Relaxed structures: ZnN6

One point defect at a time was put into ZnN6: Zn vacancy; Cl interstitial; Ag interstitial. The perfect cell has 28 atoms. Its lattice was held, and the atoms relaxed.

A neutral Zn vacancy in ZnN6 (P1), 28-atom cell, spin-polarized, relaxed in r2SCAN:
27
Lattice="5.4925 -2.8148 -0.1607 2.4192 2.8148 6.3044 -3.0733 -5.6297 6.4651" pbc="T T T"
N 3.908 -1.554 1.975
N 0.697 -2.034 3.019
N 4.461 -1.752 3.018
N 4.974 -1.881 4.04
N 0.296 -2.066 4.103
N -0.176 -2.095 5.19
Zn -1.429 -5.643 5.988
N 2.229 -0.386 6.161
N 2.271 0.743 6.227
N 2.328 1.963 6.297
N 2.444 -6.173 6.583
N 2.375 -5.017 6.569
N 2.345 -3.832 6.564
Zn 6.168 0.079 6.693
Zn 0.63 -2.861 6.786
N -0.469 -4.525 7.308
N 4.965 -1.413 7.281
N 4.429 -1.548 8.327
N 0.409 -1.744 8.366
N -0.643 -4.621 8.507
N 3.872 -1.702 9.333
N 2.715 -4.654 9.547
N 0.702 -1.829 9.494
N -0.765 -4.68 9.636
N 2.456 -4.551 10.649
N 0.985 -1.795 10.62
N 2.161 -4.428 11.824

A neutral Zn vacancy in ZnN6 (P1), 28-atom cell, spin-polarized, relaxed in PBEsol (doubtful: it relaxed to a cell whose proportions differ from the given one's by over 8%):
27
Lattice="5.5224 -2.7895 -0.0609 2.5496 2.7895 6.3948 -2.9729 -5.579 6.4557" pbc="T T T"
N 3.866 -1.526 2.056
N 0.889 -2.069 3.095
N 4.46 -1.759 3.074
N 2.24 0.928 3.246
N 5.017 -1.921 4.076
N 0.502 -2.081 4.192
N 0.043 -2.089 5.287
Zn -1.316 -5.528 6.019
N 2.373 -0.377 6.299
N 2.422 0.76 6.346
N 2.482 1.982 6.397
N 2.581 -6.203 6.732
N 2.498 -5.041 6.691
N 2.457 -3.856 6.664
Zn 6.354 0.16 6.823
Zn 0.796 -2.831 6.898
N 5.137 -1.353 7.312
N -0.371 -4.457 7.376
N 4.585 -1.53 8.348
N 0.586 -1.75 8.485
N -0.578 -4.573 8.572
N 4.015 -1.713 9.35
N 2.866 -4.622 9.643
N 0.908 -1.803 9.612
N 1.217 -1.737 10.736
N 2.665 -4.484 10.759
N 2.437 -4.315 11.947

A neutral Cl interstitial in ZnN6 (P1), 28-atom cell, spin-polarized, relaxed in r2SCAN (doubtful: a reported test of magnetic order or of stability may not show what is said of it):
29
Lattice="5.4925 -2.8148 -0.1607 2.4192 2.8148 6.3044 -3.0733 -5.6297 6.4651" pbc="T T T"
N 3.692 -1.754 1.937
N 0.572 -1.398 3.035
N 3.046 -4.826 3.137
N 3.91 -1.788 3.08
N 2.121 0.82 3.133
N 4.101 -1.696 4.226
N 0.368 -1.382 4.151
Cl 0.22 -4.352 4.413
N 0.152 -1.381 5.346
Zn -1.222 -5.607 5.715
Zn 4.355 -2.782 5.853
N 2.736 -6.034 6.342
N 2.711 -4.9 6.378
N 2.668 -3.684 6.429
Zn 0.756 -3.024 6.35
N 2.635 2.034 6.411
Zn 6.337 0.046 6.568
N 2.667 0.827 6.587
N 2.685 -0.292 6.768
N 5.311 -1.636 7.125
N -0.299 -4.645 7.349
N 0.19 -1.966 8.056
N 5.373 -1.852 8.32
N -0.643 -4.73 8.498
N 0.025 -2.194 9.192
N 2.433 -4.852 9.365
N -0.179 -2.388 10.323
N 2.37 -4.734 10.494
N 2.261 -4.555 11.692

A neutral Cl interstitial in ZnN6 (P1), 28-atom cell, spin-polarized, relaxed in PBEsol (doubtful: a reported test of magnetic order or of stability may not show what is said of it):
29
Lattice="5.5224 -2.7895 -0.0609 2.5496 2.7895 6.3948 -2.9729 -5.579 6.4557" pbc="T T T"
N 3.728 -1.721 2.06
N 0.525 -1.391 3.091
N 1.919 0.832 3.05
N 3.117 -4.836 3.168
N 3.988 -1.747 3.2
N 0.35 -1.375 4.22
N 4.221 -1.652 4.343
Cl 0.428 -4.304 4.439
N 0.161 -1.368 5.422
Zn -1.09 -5.57 5.701
Zn 4.422 -2.685 5.995
N 2.808 -5.981 6.442
Zn 0.82 -2.987 6.44
N 2.795 -4.839 6.478
N 2.751 -3.62 6.527
N 2.768 2.019 6.543
N 2.783 0.808 6.696
N 2.799 -0.325 6.848
Zn 6.521 0.102 6.772
N -0.265 -4.58 7.288
N 5.428 -1.58 7.26
N 0.476 -1.933 8.166
N -0.676 -4.662 8.424
N 5.531 -1.847 8.446
N 0.401 -2.239 9.297
N 2.874 -4.838 9.524
N 0.259 -2.51 10.428
N 2.744 -4.707 10.651
N 2.559 -4.515 11.842

A neutral Ag interstitial in ZnN6 (P1), 28-atom cell, spin-polarized, relaxed in r2SCAN:
29
Lattice="5.4925 -2.8148 -0.1607 2.4192 2.8148 6.3044 -3.0733 -5.6297 6.4651" pbc="T T T"
N 3.846 -1.548 2.039
N 4.084 -1.75 3.166
N 0.29 -1.717 3.209
N 4.347 -1.819 4.295
N 0.113 -1.712 4.331
N -0.112 -1.67 5.528
N 2.434 -6.086 5.84
N 2.419 -4.961 6.004
Zn 4.337 -2.822 6.016
Zn -1.383 -5.446 6.054
N 2.462 -3.76 6.206
N 2.381 -0.2 6.275
N 2.386 0.932 6.268
N 2.378 2.156 6.255
Zn 0.8 -2.863 6.791
Zn 6.141 0.104 6.772
N 5.073 -1.452 7.227
N -0.451 -4.362 7.388
Ag 3.936 -4.094 8.524
N 0.734 -1.806 8.486
N 4.888 -1.454 8.476
N -0.712 -4.462 8.573
N 4.461 -2.057 9.393
N 2.181 -4.821 9.629
N 1.188 -1.818 9.573
N -0.934 -4.518 9.685
N 1.594 -1.733 10.657
N 2.146 -4.617 10.759
N 2.088 -4.368 11.928

A neutral Ag interstitial in ZnN6 (P1), 28-atom cell, spin-polarized, relaxed in PBEsol (doubtful: it relaxed to a cell whose proportions differ from the given one's by over 8%):
29
Lattice="5.5224 -2.7895 -0.0609 2.5496 2.7895 6.3948 -2.9729 -5.579 6.4557" pbc="T T T"
N 3.938 -1.54 2.163
N 0.386 -1.708 3.24
N 4.184 -1.753 3.29
N 4.454 -1.832 4.422
N 0.239 -1.699 4.374
N 0.041 -1.643 5.578
N 2.584 -6.053 5.897
Zn -1.304 -5.342 6.053
N 2.553 -4.921 6.076
Zn 4.483 -2.79 6.156
N 2.592 -3.722 6.3
N 2.518 -0.212 6.428
N 2.519 0.927 6.392
N 2.507 2.152 6.35
Zn 0.928 -2.823 6.854
Zn 6.328 0.179 6.947
N 5.215 -1.371 7.349
N -0.336 -4.326 7.402
N -0.548 -4.473 8.596
Ag 4.086 -4.051 8.612
N 0.787 -1.81 8.558
N 5.002 -1.428 8.579
N 4.582 -2.01 9.511
N 1.286 -1.821 9.632
N -0.722 -4.571 9.72
N 2.465 -4.823 9.799
N 1.728 -1.731 10.708
N 2.421 -4.575 10.927
N 2.357 -4.281 12.09
